Relaxed surfaces of Ba2Ca3Si2N6 (C2/m)

Miller indices refer to the conventional cell with roughly a = 6.5 Å, b = 10.1 Å, c = 13.2 Å, beta = 103.8°. A slab's termination, or an adsorbate's site, needn't be the most stable one. Unless it was free, the lattice is the bulk crystal's, which may come from another functional.

A (001) slab (4 Ba, 6 Ca, 12 N and 4 Si atoms), relaxed in r2SCAN:
26
Lattice="6.0136 0 0 -2.5335 5.4538 0 0 0 28.6393" pbc="T T F"
Ba 2.889 1.185 8.107
N -1.375 4.935 9.401
Si 2.973 4.696 9.47
N 2.206 3.199 9.619
N 4.556 0.616 9.826
Ca 0.631 1.579 10.559
Ca 0.408 4.7 11.04
Ca 3.689 2.599 11.47
N 2.139 1.018 12.371
N -0.134 2.773 12.414
Si 1.314 2.275 13.256
N 2.494 3.57 13.647
Ba 4.466 0.932 14.278
Ba -0.986 4.522 14.361
N 0.986 1.884 14.992
Si 2.166 3.179 15.383
N 3.614 2.68 16.225
N 1.341 4.436 16.269
Ca -0.209 2.855 17.169
Ca 3.072 0.754 17.599
Ca 2.849 3.874 18.08
N -1.076 4.837 18.813
N 1.274 2.255 19.02
N 4.855 0.519 19.239
Si 0.507 0.758 19.169
Ba 0.592 4.269 20.532

A (001) slab (4 Ba, 6 Ca, 12 N and 4 Si atoms), relaxed in r2SCAN with the first 9 atoms held:
26
Lattice="6.0136 0 0 -2.5335 5.4538 0 0 0 28.2663" pbc="T T F"
Si 2.948 4.62 11.886
N 4.593 0.436 12.713
N -1.54 4.349 12.713
Ca 0.632 0.99 13.729
Ca 3.856 2.469 14.102
Ca 0.615 4.537 14.102
N 2.337 0.994 15.314
N -0.083 2.538 15.314
Si 1.408 2.207 16.172
Ca 1.454 2.279 7.535
N 3.027 2.217 8.989
N 0.735 3.679 8.989
Si 2.233 3.5 9.828
N 3.16 4.953 10.178
Ba 2.433 0.159 10.552
Ba -0.881 2.273 10.552
N 1.993 3.123 11.646
N 2.336 3.661 16.583
Ba 4.449 0.91 17.065
Ba -1.049 4.419 17.065
N 1.132 1.774 18.002
Si 2.099 3.289 18.34
N 3.593 2.81 19.1
N 1.035 4.442 19.1
Ca 2.628 0.861 19.893
Ca -0.326 2.746 19.893

A (11-2) slab (12 Ba, 18 Ca, 36 N and 12 Si atoms), relaxed in r2SCAN:
78
Lattice="6.0136 0 0 -0.7545 15.257 0 0 0 27.9291" pbc="T T F"
Ba 3.287 5.335 7.83
Ba -0.134 12.947 7.779
Ca 2.277 0.866 8.072
Ca 4.863 8.618 8.109
N 0.061 6.426 8.34
N 2.744 14.022 8.259
N 0.16 0.125 8.677
N 2.756 7.779 8.685
N 1.439 3.73 8.849
N 4.063 11.307 8.804
Ca 2.183 10.003 9.129
Ca 5.627 2.357 9.17
Si 1.182 7.363 9.345
Si 3.834 14.958 9.311
Si 0.401 5.028 9.432
Si 3.035 12.635 9.376
N 3.721 1.13 9.831
N 0.319 8.805 9.86
N 1.518 12.046 10.022
N 4.902 4.402 10.063
N 1.298 6.073 10.627
N 3.945 13.654 10.562
Ca 2.913 3.221 10.691
Ca -0.476 10.958 10.734
Ba 4.261 7.056 10.878
Ba 0.81 14.593 10.935
Ba 4.42 0.551 12.55
Ca 5.659 4.36 12.487
Ba 0.997 8.274 12.542
Ca 2.392 12.023 12.489
N 1.113 1.524 12.814
N 3.742 9.187 12.819
N 3.557 3.217 13.064
N 0.21 10.854 13.098
N 4.922 6.521 13.513
Ca 2.859 5.369 13.621
N 1.594 14.164 13.561
Si 2.067 2.658 13.801
Si 4.712 10.297 13.811
Si 1.413 0.288 14.128
Si 4.027 7.906 14.118
Ca -0.133 12.834 14.308
N 1.132 4.04 14.368
N 3.817 11.683 14.416
N 2.515 7.349 14.831
N 5.182 14.986 14.865
N 2.367 1.422 15.115
N 4.997 9.016 15.11
Ba 5.074 2.395 15.38
Ca 0.333 6.18 15.44
Ba 1.729 9.93 15.387
Ca 3.08 13.843 15.442
Ba 1.915 3.611 16.995
Ba 4.478 11.148 17.051
Ca 3.202 7.245 17.195
Ca -0.187 14.982 17.238
N 1.427 12.13 17.302
N 4.794 4.55 17.368
N 1.207 6.157 17.908
N 3.837 13.801 17.866
N 5.772 1.816 18.098
N 2.407 9.398 18.069
Si 2.325 13.175 18.497
Si 4.905 3.245 18.618
Si 5.704 5.568 18.554
Si 1.544 10.84 18.584
Ca 3.867 0.589 18.759
Ca 0.543 8.2 18.8
N 4.676 6.896 19.125
N 1.286 14.473 19.08
N -0.031 10.424 19.244
N 3.32 2.821 19.252
N 2.665 11.777 19.589
N -0.018 4.181 19.67
Ca 3.876 9.586 19.82
Ca 1.204 2.08 19.857
Ba 2.859 5.257 20.15
Ba -0.561 12.868 20.099

A (11-4) slab (16 Ba, 24 Ca, 48 N and 16 Si atoms), relaxed in r2SCAN with the first 42 atoms held:
104
Lattice="6.0136 0 0 0.192 23.0554 0 0 0 26.8338" pbc="T T F"
N 2.529 22.812 11.01
Ba 5.041 3.703 11.344
Ba 5.272 15.159 11.296
N 2.345 2.67 11.477
Ca 0.315 10.19 11.473
N 2.425 14.151 11.501
N 5.967 12.495 11.795
N 5.931 1.039 11.87
N 1.03 8.021 11.927
N 1.185 19.62 12.002
N 4.616 6.39 12.319
N 4.728 17.964 12.296
Ca 0.824 21.926 12.324
Ba 1.92 5.357 12.453
Ba 1.88 16.957 12.501
Ca 3.856 0.307 12.838
Si 5.552 7.818 12.824
N 4.623 9.304 12.787
Ca 3.812 11.565 12.845
Si 5.674 19.384 12.839
N 4.785 20.899 12.859
Ca 0.615 2.024 13.989
N 5.817 4.286 14.047
Si 4.888 5.771 14.01
Ca 0.571 13.283 13.996
N 5.847 15.746 13.974
Si 4.958 17.261 13.994
Ba 2.739 19.688 14.333
Ba 2.507 8.233 14.381
N 5.825 7.2 14.515
Ca 3.795 14.719 14.51
N 5.905 18.681 14.538
N 3.433 17.025 14.832
N 3.397 5.569 14.907
N 4.473 1.094 15.039
N 4.51 12.551 14.964
N 2.194 22.494 15.333
Ca 4.112 3.4 15.361
N 2.082 10.92 15.356
Ba 5.4 9.887 15.49
Ba 5.36 21.486 15.538
N 2.09 13.833 15.824
N 4.997 6.589 8.015
N 5.04 18.149 8.04
Ca 5.629 4.254 8.131
Ca 2.846 5.671 8.23
Ba 1.457 10.287 8.204
Ca 5.69 15.882 8.15
Ca 2.892 17.239 8.29
Si 4.311 8.074 8.445
Si 4.308 19.636 8.399
Ba 1.498 21.87 8.403
N 2.631 8.061 8.738
N 2.646 19.573 8.786
N 3.625 3.511 8.909
N 3.698 15.064 8.934
N 5.164 20.978 8.957
N 5.244 9.324 9.127
N 1.083 1.881 9.303
N 1.131 13.483 9.302
Ba 4.367 0.822 9.425
Ba 4.385 12.467 9.358
Si 2.105 3.285 9.744
N 1.218 4.793 9.688
N 1.289 16.356 9.745
Ca 0.537 7.091 9.805
Si 2.183 14.852 9.775
Ca 0.58 18.723 9.858
N 2.355 11.218 10.782
Si 1.451 12.74 10.91
Si 1.394 1.246 10.958
Ca 3.171 8.839 11.012
Ca 3.391 20.47 11.015
Ca 1.255 4.751 15.821
Ca 1.227 16.175 15.819
Si 2.975 0.849 15.924
Si 3.032 12.344 15.875
N 2.072 2.372 16.051
Ca 3.889 6.499 17.029
Ca 4.038 17.922 16.976
N 3.209 8.797 17.146
Si 2.322 10.304 17.09
N 3.33 20.289 17.088
Si 2.435 21.793 17.059
Ba 6.073 12.767 17.409
N 3.295 0.106 17.531
Ba 0.042 1.123 17.476
N 3.344 11.708 17.531
N 5.196 4.266 17.707
N 0.802 10.079 17.925
N 5.468 15.668 17.877
N 0.921 21.581 17.9
N 1.972 17.072 18.048
N 1.795 5.528 18.096
Si 0.116 5.516 18.389
Ba 3.12 14.775 18.43
Si 0.311 17.009 18.435
Ca 1.727 19.406 18.544
Ba 2.969 3.303 18.63
Ca 1.58 7.918 18.604
Ca 4.812 9.336 18.703
Ca 4.942 20.763 18.684
N 5.443 7.001 18.819
N 5.592 18.496 18.794

A (11-3) slab (12 Ba, 18 Ca, 36 N and 12 Si atoms), relaxed in r2SCAN with the first 30 atoms held:
78
Lattice="6.0136 0 0 2.7255 18.7728 0 0 0 27.4041" pbc="T T F"
N 1.143 4.567 11.621
Ca 5.874 15.962 11.63
Ca 6.345 6.79 12.044
N 5.063 18.185 12.053
Si 1.408 0.883 12.256
N 7.261 13.193 12.538
N 3.719 14.875 12.516
Ba 4.413 12.165 12.577
N 2.345 2.211 12.986
Ba 5.041 3.252 13.021
N 5.931 0.538 13.109
Ca 3.357 17.098 13.206
Si 2.194 14.507 13.304
Ca 3.104 8.298 13.458
N 7.319 15.998 13.569
N 2.367 10.732 13.835
Ca 6.581 18.432 13.946
Si 7.492 12.224 14.1
Ca 6.329 9.633 14.198
N 7.043 7.419 14.295
Ba 1.92 4.705 14.383
N 4.616 5.746 14.418
Ba 5.272 14.565 14.827
N 5.967 11.856 14.889
N 2.425 13.538 14.866
Si 5.552 7.074 15.148
Ca 0.615 1.168 15.36
N 4.623 8.546 15.351
N 5.817 3.391 15.783
Ca 3.812 10.768 15.774
Ca 2.178 11.787 8.159
N 7.533 14.067 8.379
Ca 5.376 13.15 8.46
Ba 6.787 8.363 8.71
N 6.149 10.899 8.772
N 3.529 9.359 8.942
Si 6.808 15.491 8.943
N 5.142 15.39 9.305
Ba 3.992 17.701 9.268
Si 4.633 10.577 9.595
N 7.66 16.739 9.698
N 3.785 12.086 9.81
Ca 5.594 4.339 9.909
N 4.905 6.797 10.063
Si 3.92 8.292 10.332
Ca 3.077 14.36 10.266
Ca 2.907 5.685 10.526
N 3.623 3.455 10.648
Ba 4.365 0.722 10.668
N 1.096 1.766 10.709
N 4.93 9.571 11.133
N 2.418 7.855 11.15
Ba 1.667 10.684 11.158
Si 2.079 3.086 11.392
Si 4.881 4.872 16.012
Ba 8.019 16.047 16.246
N 4.542 0.102 16.254
N 4.755 17.159 16.271
N 5.864 6.191 16.695
Ba 2.595 7.236 16.737
N 3.337 4.503 16.756
Ca 4.053 2.273 16.878
Ca 6.609 12.37 17.138
Si 5.766 18.439 17.072
N 2.055 1.161 17.341
Ca 1.366 3.618 17.495
N 5.901 14.644 17.594
N 2.025 9.991 17.706
Si 5.053 16.154 17.809
Ba 5.694 9.03 18.136
N 4.543 11.341 18.099
Si 2.877 11.24 18.461
N 6.156 17.371 18.463
N 3.536 15.832 18.632
Ba 2.899 18.367 18.694
Ca 4.31 13.581 18.944
N 2.153 12.663 19.025
Ca 7.507 14.943 19.245
